Relaxed surfaces of AlCu4 (P213)

Miller indices refer to the conventional cell with roughly a = 6.2 Å. A slab's termination, or an adsorbate's site, needn't be the most stable one. Unless it was free, the lattice is the bulk crystal's, which may come from another functional.

A (110) slab with Cu2 beyond the crystal's formula (12 Al and 50 Cu atoms), relaxed in r2SCAN:
62
Lattice="6.2465 0 0 0 8.8338 0 0 0 27.4047" pbc="T T F"
Cu 5.144 7.368 7.397
Cu 2.659 8.094 7.432
Cu 3.885 3.303 7.711
Cu 4.396 0.849 7.964
Al 1.986 1.7 7.982
Cu 5.759 4.894 8.008
Cu 3.404 5.771 7.951
Cu 0.431 0.033 8.627
Al 1.099 6.569 8.621
Cu 6.004 2.549 8.917
Cu 1.784 4.066 8.919
Cu 4.977 6.929 9.75
Cu 2.804 8.548 9.814
Cu 3.448 2.204 9.907
Al 4.348 4.411 9.893
Al 5.106 0.548 10.382
Cu 2.709 6.106 10.373
Cu 1.247 1.466 10.716
Cu 0.327 5.163 10.723
Cu 0.766 7.72 11.064
Cu 5.487 2.887 11.501
Cu 2.329 3.758 11.465
Cu 3.931 7.724 11.951
Cu 3.453 1.454 12.268
Cu 4.407 5.208 12.252
Cu 5.895 0.525 12.597
Al 1.951 6.1 12.602
Al 1.204 2.211 13.127
Cu 0.384 4.422 13.12
Cu 5.967 6.98 13.402
Cu 1.878 8.504 13.358
Cu 5.001 2.539 14.047
Cu 2.844 4.062 14.003
Cu 3.507 6.62 14.285
Al 4.327 8.832 14.278
Cu 2.772 1.683 14.808
Al 5.075 4.942 14.803
Cu 0.329 0.755 15.136
Cu 1.284 5.834 15.153
Cu 0.808 3.318 15.454
Cu 5.452 7.285 15.94
Cu 2.364 8.156 15.903
Cu 3.889 3.322 16.341
Cu 4.37 0.743 16.688
Cu 3.45 5.88 16.682
Al 1.983 1.66 17.023
Cu 5.832 4.936 17.032
Cu 0.324 0.004 17.498
Al 1.225 6.631 17.512
Cu 5.927 2.494 17.591
Cu 1.854 4.113 17.655
Cu 4.907 6.977 18.485
Cu 2.881 8.494 18.488
Cu 3.554 2.175 18.777
Al 4.222 4.473 18.783
Al 5.11 0.509 19.423
Cu 1.273 1.36 19.441
Cu 2.636 6.149 19.397
Cu 0.281 5.272 19.453
Cu 0.762 7.739 19.693
Cu 5.782 2.948 19.973
Cu 2.02 3.674 20.007

A (110) slab with Al2Cu2 beyond the crystal's formula (14 Al and 50 Cu atoms), relaxed in r2SCAN:
64
Lattice="6.2465 0 0 0 8.8338 0 0 0 28.0758" pbc="T T F"
Cu 5.944 7.224 7.421
Cu 1.859 8.253 7.404
Al 4.262 0.077 7.91
Cu 3.532 6.545 7.96
Cu 4.859 2.471 8.09
Al 2.794 4.15 8.113
Cu 2.493 1.705 8.263
Al 5.336 4.94 8.251
Cu 0.266 0.701 8.83
Cu 1.285 5.952 8.858
Cu 0.716 3.277 9.167
Cu 5.345 7.33 9.739
Cu 2.448 8.143 9.703
Cu 3.978 3.304 10.175
Cu 4.411 0.804 10.396
Cu 3.422 5.814 10.379
Al 1.985 1.673 10.634
Cu 5.846 4.951 10.65
Cu 0.399 0.016 11.25
Al 1.16 6.621 11.28
Cu 1.865 4.088 11.424
Cu 5.993 2.556 11.522
Cu 4.987 6.939 12.208
Cu 2.825 8.498 12.183
Cu 3.484 2.199 12.418
Al 4.333 4.415 12.426
Al 5.072 0.533 12.936
Cu 2.757 6.1 12.926
Cu 1.277 1.431 13.27
Cu 0.335 5.137 13.251
Cu 0.78 7.729 13.616
Cu 2.343 3.744 14.003
Cu 5.466 2.881 14.072
Cu 3.903 7.731 14.46
Cu 3.458 1.489 14.825
Cu 4.4 5.195 14.806
Cu 5.88 0.525 15.149
Al 1.948 6.093 15.139
Al 1.21 2.211 15.649
Cu 0.361 4.426 15.658
Cu 5.948 6.961 15.893
Cu 1.864 8.52 15.868
Cu 2.87 4.07 16.553
Cu 4.988 2.537 16.651
Al 4.283 0.004 16.795
Cu 3.523 6.61 16.825
Cu 2.723 1.674 17.425
Al 5.108 4.952 17.442
Cu 0.299 0.811 17.696
Cu 1.288 5.821 17.68
Cu 0.854 3.321 17.901
Cu 2.222 8.129 18.337
Cu 5.571 7.316 18.372
Cu 3.839 3.348 18.909
Cu 4.408 0.674 19.217
Cu 3.389 5.924 19.245
Al 2.213 1.685 19.824
Cu 5.616 4.92 19.813
Al 5.917 2.475 19.962
Cu 1.736 4.154 19.986
Cu 0.409 0.081 20.116
Al 1.139 6.548 20.166
Cu 4.982 7.206 20.671
Cu 2.821 8.236 20.655

A (110) slab (12 Al and 48 Cu atoms), relaxed in r2SCAN:
60
Lattice="6.2465 0 0 0 8.8338 0 0 0 26.7241" pbc="T T F"
Al 4.325 0.034 7.347
Cu 4.883 2.46 7.418
Cu 3.496 6.59 7.418
Cu 2.935 4.158 7.47
Al 5.264 4.937 7.642
Cu 2.554 1.705 7.688
Cu 0.252 0.841 8.282
Cu 1.309 5.773 8.297
Cu 0.771 3.311 8.468
Cu 5.562 7.282 8.829
Cu 2.25 8.173 8.837
Cu 3.93 3.294 9.5
Cu 3.443 5.867 9.733
Cu 4.374 0.737 9.766
Al 1.957 1.678 9.997
Cu 5.847 4.941 10.004
Cu 0.371 -0.001 10.586
Al 1.17 6.622 10.607
Cu 5.954 2.552 10.818
Cu 1.857 4.084 10.805
Cu 4.975 6.979 11.434
Cu 2.81 8.482 11.457
Cu 3.471 2.2 11.75
Al 4.321 4.418 11.748
Al 5.049 0.527 12.281
Cu 2.768 6.112 12.254
Cu 1.253 1.449 12.575
Cu 0.314 5.157 12.577
Cu 0.772 7.736 12.928
Cu 2.336 3.75 13.35
Cu 5.459 2.875 13.374
Cu 3.895 7.723 13.796
Cu 3.437 1.468 14.147
Cu 4.377 5.177 14.15
Al 1.926 6.098 14.443
Cu 5.891 0.514 14.47
Al 1.198 2.207 14.976
Cu 0.348 4.426 14.975
Cu 5.934 6.977 15.267
Cu 1.852 8.48 15.29
Cu 4.98 2.541 15.919
Cu 2.83 4.073 15.907
Al 4.294 0.003 16.117
Cu 3.495 6.626 16.138
Cu 2.724 1.684 16.72
Al 5.08 4.948 16.727
Cu 0.32 0.758 16.991
Cu 1.25 5.889 16.958
Cu 0.807 3.332 17.225
Cu 5.373 7.287 17.887
Cu 2.439 8.177 17.895
Cu 3.894 3.314 18.256
Cu 4.433 0.852 18.427
Cu 3.376 5.784 18.442
Cu 5.677 4.92 19.037
Al 2.141 1.688 19.082
Cu 0.373 0.035 19.306
Cu 6.058 2.468 19.254
Cu 1.76 4.166 19.306
Al 1.201 6.592 19.377

A (110) slab with Al4 beyond the crystal's formula (16 Al and 48 Cu atoms), relaxed in r2SCAN:
64
Lattice="6.2465 0 0 0 8.8338 0 0 0 28.0758" pbc="T T F"
Cu 5.887 7.175 7.331
Al 1.776 8.228 7.398
Al 4.307 0.083 7.908
Cu 3.535 6.554 7.951
Cu 4.855 2.481 8.087
Al 2.804 4.148 8.105
Al 5.339 4.932 8.235
Cu 2.509 1.683 8.264
Cu 1.284 5.974 8.83
Cu 0.27 0.739 8.864
Cu 0.733 3.29 9.165
Cu 5.365 7.326 9.719
Cu 2.502 8.124 9.759
Cu 3.965 3.293 10.175
Cu 4.426 0.8 10.402
Cu 3.411 5.791 10.36
Al 1.989 1.669 10.637
Cu 5.841 4.955 10.629
Cu 0.403 0.011 11.255
Al 1.157 6.612 11.271
Cu 5.995 2.56 11.523
Cu 1.85 4.078 11.46
Cu 4.979 6.949 12.186
Cu 2.824 8.516 12.225
Cu 3.491 2.2 12.415
Al 4.335 4.421 12.412
Al 5.079 0.534 12.947
Cu 2.757 6.104 12.916
Cu 1.271 1.448 13.275
Cu 0.323 5.155 13.258
Cu 0.78 7.734 13.611
Cu 2.343 3.739 14.007
Cu 5.467 2.887 14.069
Cu 3.904 7.726 14.465
Cu 3.446 1.47 14.817
Cu 4.394 5.177 14.801
Al 1.956 6.091 15.129
Cu 5.88 0.522 15.16
Al 1.212 2.204 15.664
Cu 0.368 4.425 15.661
Cu 5.948 6.943 15.851
Cu 1.855 8.51 15.889
Cu 4.973 2.547 16.616
Cu 2.872 4.066 16.552
Al 4.28 0.014 16.805
Cu 3.526 6.614 16.82
Cu 2.718 1.671 17.447
Al 5.112 4.956 17.438
Cu 0.287 0.834 17.716
Cu 1.303 5.825 17.674
Cu 0.842 3.332 17.9
Cu 5.625 7.335 18.317
Cu 2.241 8.134 18.356
Cu 3.857 3.336 18.911
Cu 4.407 0.651 19.246
Cu 3.393 5.887 19.212
Al 2.216 1.693 19.841
Cu 5.633 4.942 19.811
Al 5.928 2.477 19.97
Cu 1.732 4.145 19.989
Cu 0.412 0.072 20.125
Al 1.184 6.542 20.168
Al 4.9 7.231 20.677
Cu 2.764 8.284 20.745

A (110) slab with Al3Cu2 beyond the crystal's formula (14 Al and 46 Cu atoms), relaxed in r2SCAN:
60
Lattice="6.2465 0 0 0 8.8338 0 0 0 26.7241" pbc="T T F"
Al 4.29 0.025 7.366
Cu 4.838 2.472 7.397
Al 2.835 4.107 7.355
Cu 3.513 6.548 7.412
Al 5.329 4.973 7.623
Cu 2.511 1.673 7.65
Cu 0.222 0.841 8.289
Cu 1.337 5.779 8.305
Cu 0.737 3.295 8.462
Cu 5.554 7.29 8.837
Cu 2.252 8.169 8.824
Cu 3.957 3.308 9.502
Cu 4.375 0.731 9.776
Cu 3.462 5.878 9.756
Al 1.975 1.671 9.985
Cu 5.846 4.948 10
Cu 0.378 0.001 10.587
Al 1.175 6.633 10.601
Cu 5.975 2.557 10.832
Cu 1.871 4.095 10.758
Cu 4.989 6.976 11.46
Cu 2.814 8.485 11.467
Cu 3.482 2.202 11.75
Al 4.331 4.421 11.76
Al 5.057 0.53 12.279
Cu 2.766 6.112 12.252
Cu 1.262 1.438 12.574
Cu 0.327 5.154 12.571
Cu 0.78 7.735 12.937
Cu 2.338 3.748 13.331
Cu 5.461 2.877 13.393
Cu 3.903 7.724 13.787
Cu 4.386 5.187 14.15
Cu 3.45 1.471 14.153
Al 1.934 6.095 14.445
Cu 5.889 0.514 14.472
Al 1.208 2.204 14.964
Cu 0.358 4.423 14.975
Cu 5.937 6.974 15.257
Cu 1.866 8.483 15.264
Cu 2.852 4.069 15.892
Cu 4.994 2.531 15.967
Cu 3.501 6.624 16.137
Al 4.298 8.827 16.123
Cu 2.723 1.677 16.724
Al 5.098 4.955 16.739
Cu 1.252 5.895 16.948
Cu 0.338 0.747 16.968
Cu 0.834 3.317 17.222
Cu 5.375 7.29 17.9
Cu 2.431 8.169 17.887
Cu 3.86 3.33 18.262
Cu 4.46 0.847 18.419
Cu 3.345 5.784 18.435
Al 2.206 1.652 19.102
Cu 5.634 4.952 19.074
Cu 0.39 0.077 19.312
Cu 1.715 4.153 19.328
Al 5.958 2.518 19.369
Al 1.167 6.6 19.358

A (110) slab with Al2Cu2 beyond the crystal's formula (14 Al and 50 Cu atoms), relaxed in r2SCAN:
64
Lattice="6.2465 0 0 0 8.8338 0 0 0 28.0758" pbc="T T F"
Cu 5.915 7.134 7.354
Al 1.797 8.229 7.395
Al 4.344 0.076 7.883
Cu 3.537 6.587 7.983
Cu 2.913 4.174 8.14
Cu 4.915 2.453 8.178
Cu 2.553 1.692 8.284
Al 5.276 4.899 8.259
Cu 1.282 5.936 8.836
Cu 0.306 0.733 8.865
Cu 0.803 3.332 9.164
Cu 5.35 7.322 9.73
Cu 2.488 8.126 9.77
Cu 3.881 3.321 10.166
Cu 4.424 0.817 10.38
Cu 3.397 5.805 10.373
Al 1.969 1.676 10.636
Cu 5.836 4.944 10.636
Cu 0.398 0.009 11.257
Al 1.145 6.602 11.283
Cu 5.954 2.556 11.481
Cu 1.825 4.076 11.506
Cu 4.97 6.951 12.188
Cu 2.814 8.516 12.225
Cu 3.475 2.202 12.405
Al 4.325 4.42 12.41
Al 5.065 0.533 12.939
Cu 2.753 6.105 12.927
Cu 1.253 1.469 13.258
Cu 0.307 5.161 13.279
Cu 0.773 7.737 13.609
Cu 5.463 2.882 14.048
Cu 2.34 3.743 14.028
Cu 3.897 7.722 14.466
Cu 3.431 1.465 14.797
Cu 4.376 5.157 14.818
Cu 5.877 0.52 15.148
Al 1.942 6.092 15.137
Al 1.202 2.205 15.666
Cu 0.352 4.423 15.671
Cu 5.938 6.944 15.851
Cu 1.847 8.508 15.888
Cu 4.948 2.549 16.569
Cu 2.831 4.07 16.595
Al 4.269 0.024 16.793
Cu 3.521 6.617 16.818
Cu 2.713 1.681 17.439
Al 5.092 4.949 17.439
Cu 0.274 0.82 17.702
Cu 1.3 5.808 17.696
Cu 0.757 3.304 17.909
Cu 5.611 7.333 18.305
Cu 2.226 8.137 18.346
Cu 3.926 3.293 18.912
Cu 4.405 0.689 19.239
Cu 3.429 5.893 19.211
Al 2.153 1.726 19.817
Cu 5.676 4.933 19.791
Cu 6.037 2.451 19.936
Cu 1.792 4.173 19.897
Cu 0.414 0.038 20.093
Al 1.221 6.549 20.192
Al 4.921 7.231 20.68
Cu 2.792 8.325 20.722

A (110) slab with Cu4 beyond the crystal's formula (12 Al and 52 Cu atoms), relaxed in r2SCAN:
64
Lattice="6.2465 0 0 0 8.8338 0 0 0 28.0758" pbc="T T F"
Cu 5.984 7.209 7.448
Cu 1.886 8.302 7.391
Al 4.304 0.085 7.888
Cu 3.53 6.596 7.989
Cu 4.925 2.457 8.17
Cu 2.918 4.192 8.151
Cu 2.547 1.732 8.295
Al 5.278 4.925 8.274
Cu 0.299 0.708 8.84
Cu 1.283 5.904 8.87
Cu 0.792 3.329 9.168
Cu 2.419 8.134 9.701
Cu 5.332 7.325 9.75
Cu 3.895 3.316 10.167
Cu 4.397 0.807 10.381
Cu 3.405 5.82 10.386
Al 1.96 1.678 10.64
Cu 5.836 4.936 10.658
Cu 0.388 0.01 11.252
Al 1.147 6.606 11.288
Cu 5.949 2.546 11.48
Cu 1.836 4.079 11.49
Cu 4.976 6.938 12.207
Cu 2.818 8.495 12.176
Cu 3.468 2.201 12.411
Al 4.32 4.414 12.422
Al 5.056 0.53 12.932
Cu 2.75 6.101 12.936
Cu 1.255 1.452 13.252
Cu 0.315 5.147 13.272
Cu 0.778 7.735 13.61
Cu 5.463 2.879 14.046
Cu 2.34 3.746 14.029
Cu 3.901 7.724 14.465
Cu 3.438 1.479 14.804
Cu 4.379 5.173 14.824
Cu 5.874 0.524 15.14
Al 1.933 6.095 15.143
Al 1.197 2.211 15.654
Cu 0.345 4.425 15.665
Cu 5.941 6.964 15.9
Cu 1.852 8.521 15.869
Cu 4.959 2.546 16.585
Cu 2.826 4.079 16.596
Al 4.27 0.02 16.787
Cu 3.512 6.615 16.824
Cu 2.713 1.69 17.418
Al 5.083 4.947 17.436
Cu 0.282 0.805 17.689
Cu 1.274 5.818 17.695
Cu 0.772 3.31 17.909
Cu 2.209 8.134 18.325
Cu 5.542 7.325 18.374
Cu 3.915 3.296 18.908
Cu 4.406 0.722 19.206
Cu 3.422 5.917 19.236
Al 2.155 1.7 19.802
Cu 5.671 4.894 19.78
Cu 6.041 2.433 19.925
Cu 1.802 4.168 19.906
Cu 0.407 0.029 20.087
Al 1.181 6.54 20.188
Cu 2.86 8.25 20.628
Cu 5.009 7.157 20.685

A (110) slab with Cu2 beyond the crystal's formula (12 Al and 50 Cu atoms), relaxed in r2SCAN:
62
Lattice="6.2465 0 0 0 8.8338 0 0 0 28.0574" pbc="T T F"
Cu 1.766 8.29 7.496
Al 4.296 0.054 7.93
Cu 3.476 6.611 8.036
Cu 4.878 2.473 8.072
Cu 2.907 4.185 8.149
Cu 2.513 1.727 8.265
Al 5.239 4.961 8.307
Cu 0.248 0.829 8.914
Cu 1.274 5.873 8.896
Cu 0.762 3.337 9.133
Cu 5.5 7.312 9.488
Cu 2.387 8.134 9.735
Cu 3.935 3.287 10.148
Cu 4.395 0.734 10.416
Cu 3.45 5.835 10.378
Al 1.981 1.686 10.634
Cu 5.857 4.944 10.656
Cu 0.396 0.004 11.252
Al 1.162 6.606 11.289
Cu 5.962 2.535 11.457
Cu 1.862 4.08 11.475
Cu 4.985 6.979 12.099
Cu 2.821 8.505 12.195
Cu 3.483 2.2 12.411
Al 4.338 4.412 12.402
Al 5.072 0.532 12.942
Cu 2.782 6.105 12.918
Cu 1.264 1.467 13.245
Cu 0.323 5.158 13.253
Cu 0.785 7.736 13.601
Cu 5.478 2.878 14.035
Cu 2.354 3.747 14.022
Cu 3.908 7.723 14.457
Cu 3.446 1.467 14.804
Cu 4.387 5.159 14.812
Cu 5.906 0.52 15.14
Al 1.949 6.093 15.116
Cu 0.36 4.425 15.647
Al 1.215 2.213 15.656
Cu 5.945 6.954 15.862
Cu 1.861 8.48 15.959
Cu 4.985 2.546 16.582
Cu 2.839 4.09 16.601
Al 4.286 0.019 16.768
Cu 3.519 6.621 16.805
Cu 2.734 1.682 17.402
Al 5.104 4.939 17.423
Cu 1.271 5.892 17.641
Cu 0.327 0.79 17.679
Cu 0.812 3.339 17.91
Cu 5.51 7.325 18.322
Cu 2.377 8.148 18.569
Cu 3.886 3.288 18.925
Cu 3.371 5.796 19.143
Cu 4.397 0.753 19.161
Al 2.115 1.665 19.75
Cu 5.636 4.899 19.793
Cu 6.03 2.44 19.908
Cu 0.352 0.014 20.022
Cu 1.755 4.153 19.986
Al 1.172 6.572 20.127
Cu 4.89 7.169 20.562

A (110) slab with Al7Cu2 beyond the crystal's formula (18 Al and 46 Cu atoms), relaxed in r2SCAN:
64
Lattice="6.2465 0 0 0 8.8338 0 0 0 28.0758" pbc="T T F"
Cu 5.905 7.156 7.302
Al 1.782 8.213 7.373
Cu 3.515 6.522 7.905
Al 4.289 8.802 7.924
Al 4.928 2.423 8.067
Al 2.771 4.178 8.123
Cu 2.573 1.683 8.289
Al 5.337 4.984 8.261
Cu 0.287 0.704 8.842
Cu 1.283 5.993 8.839
Cu 0.723 3.28 9.159
Cu 5.383 7.314 9.715
Cu 2.482 8.13 9.748
Cu 3.932 3.299 10.185
Cu 4.421 0.801 10.383
Cu 3.415 5.797 10.351
Al 1.982 1.67 10.648
Cu 5.841 4.955 10.642
Cu 0.394 0.008 11.251
Al 1.169 6.613 11.279
Cu 5.979 2.552 11.5
Cu 1.83 4.078 11.48
Cu 4.971 6.954 12.175
Cu 2.824 8.518 12.222
Cu 3.489 2.206 12.42
Al 4.334 4.426 12.42
Al 5.076 0.536 12.938
Cu 2.758 6.104 12.925
Cu 1.268 1.453 13.264
Cu 0.315 5.174 13.271
Cu 0.784 7.74 13.614
Cu 2.346 3.743 14.019
Cu 5.469 2.882 14.057
Cu 3.907 7.719 14.462
Cu 3.438 1.451 14.804
Cu 4.391 5.172 14.811
Al 1.953 6.089 15.137
Cu 5.881 0.522 15.151
Al 1.211 2.2 15.656
Cu 0.366 4.42 15.655
Cu 5.948 6.941 15.854
Cu 1.848 8.505 15.901
Cu 4.953 2.547 16.595
Cu 2.856 4.074 16.576
Al 4.292 0.012 16.797
Cu 3.517 6.617 16.825
Cu 2.718 1.67 17.434
Al 5.105 4.956 17.428
Cu 0.292 0.829 17.724
Cu 1.297 5.825 17.693
Cu 0.809 3.327 17.891
Cu 5.605 7.33 18.328
Cu 2.26 8.145 18.36
Cu 3.846 3.345 18.917
Cu 4.406 0.632 19.236
Cu 3.41 5.922 19.233
Al 2.214 1.641 19.815
Cu 5.697 4.943 19.787
Al 5.894 2.448 19.953
Al 1.805 4.203 20.009
Cu 0.391 0.103 20.171
Al 1.166 6.657 20.152
Al 4.905 7.246 20.703
Cu 2.782 8.303 20.773

A (110) slab with Cu10 beyond the crystal's formula (10 Al and 50 Cu atoms), relaxed in r2SCAN:
60
Lattice="6.2465 0 0 0 8.8338 0 0 0 26.7241" pbc="T T F"
Cu 2.954 4.163 7.44
Cu 3.512 6.586 7.437
Cu 4.333 0.019 7.464
Cu 4.908 2.45 7.516
Al 5.286 4.928 7.626
Cu 2.594 1.705 7.747
Cu 0.282 0.826 8.288
Cu 1.318 5.78 8.289
Cu 0.813 3.32 8.477
Cu 5.566 7.256 8.841
Cu 2.26 8.164 8.868
Cu 3.874 3.327 9.51
Cu 4.361 0.762 9.73
Cu 3.436 5.877 9.745
Al 1.927 1.675 10.025
Cu 5.843 4.926 10.002
Al 1.164 6.611 10.618
Cu 0.362 8.815 10.589
Cu 5.928 2.544 10.805
Cu 1.83 4.082 10.839
Cu 4.973 6.977 11.435
Cu 2.81 8.479 11.455
Cu 3.471 2.203 11.738
Al 4.317 4.426 11.753
Al 5.041 0.525 12.26
Cu 2.761 6.113 12.27
Cu 1.244 1.46 12.566
Cu 0.297 5.173 12.6
Cu 0.777 7.74 12.938
Cu 5.456 2.874 13.367
Cu 2.333 3.751 13.357
Cu 3.901 7.719 13.786
Cu 3.42 1.452 14.124
Cu 4.367 5.166 14.158
Cu 5.884 0.512 14.454
Al 1.917 6.1 14.464
Al 1.194 2.199 14.971
Cu 0.347 4.422 14.986
Cu 5.933 6.98 15.269
Cu 1.85 8.482 15.289
Cu 4.953 2.543 15.885
Cu 2.804 4.081 15.919
Al 4.288 0.015 16.106
Cu 3.485 6.644 16.135
Cu 2.72 1.699 16.723
Al 5.051 4.951 16.699
Cu 0.313 0.748 16.979
Cu 1.238 5.863 16.995
Cu 0.751 3.298 17.214
Cu 5.383 7.295 17.856
Cu 2.443 8.204 17.883
Cu 3.936 3.305 18.247
Cu 4.442 0.845 18.435
Cu 3.406 5.799 18.436
Cu 5.717 4.92 18.977
Al 2.163 1.697 19.098
Cu 1.784 4.175 19.208
Cu 0.389 0.039 19.287
Cu 6.077 2.463 19.284
Cu 1.21 6.607 19.26

A (110) slab with Al7Cu2 beyond the crystal's formula (18 Al and 46 Cu atoms), relaxed in r2SCAN:
64
Lattice="6.2465 0 0 0 8.8338 0 0 0 28.0758" pbc="T T F"
Al 5.82 7.063 7.042
Al 1.756 8.275 7.297
Cu 3.548 6.564 7.881
Al 4.248 0.103 7.977
Cu 4.81 2.458 8.084
Cu 2.439 1.695 8.202
Al 2.754 4.145 8.163
Al 5.29 4.878 8.345
Cu 1.256 6.008 8.77
Cu 0.249 0.732 8.891
Cu 0.694 3.252 9.189
Cu 5.448 7.324 9.649
Cu 2.431 8.133 9.684
Cu 4.016 3.288 10.189
Cu 3.444 5.817 10.315
Cu 4.428 0.753 10.435
Al 2.018 1.664 10.623
Cu 5.877 4.957 10.672
Cu 0.423 0.014 11.283
Al 1.191 6.62 11.26
Cu 1.888 4.083 11.435
Cu 6.023 2.543 11.541
Cu 4.995 6.962 12.143
Cu 2.843 8.494 12.178
Cu 3.508 2.199 12.419
Al 4.348 4.423 12.418
Cu 2.779 6.107 12.911
Al 5.089 0.528 12.957
Cu 0.346 5.152 13.247
Cu 1.305 1.43 13.284
Cu 0.801 7.732 13.625
Cu 2.361 3.744 14.002
Cu 5.484 2.882 14.073
Cu 3.924 7.727 14.451
Cu 3.469 1.474 14.829
Cu 4.428 5.195 14.792
Al 1.966 6.097 15.119
Cu 5.903 0.519 15.165
Al 1.225 2.202 15.658
Cu 0.385 4.427 15.656
Cu 5.966 6.965 15.898
Cu 1.872 8.497 15.933
Cu 2.9 4.082 16.535
Cu 5.011 2.543 16.641
Al 4.314 0.005 16.815
Cu 3.546 6.611 16.793
Cu 2.754 1.668 17.404
Al 5.141 4.961 17.453
Cu 1.305 5.872 17.64
Cu 0.32 0.808 17.761
Cu 0.892 3.337 17.887
Cu 5.554 7.326 18.391
Cu 2.325 8.135 18.427
Cu 3.817 3.373 18.886
Cu 3.372 5.893 19.185
Cu 4.379 0.617 19.306
Al 2.166 1.747 19.731
Al 5.877 2.481 19.913
Cu 5.562 4.93 19.874
Cu 1.686 4.167 19.992
Al 1.124 6.522 20.098
Cu 0.425 0.062 20.195
Al 4.88 7.184 20.779
Al 2.697 8.396 21.034
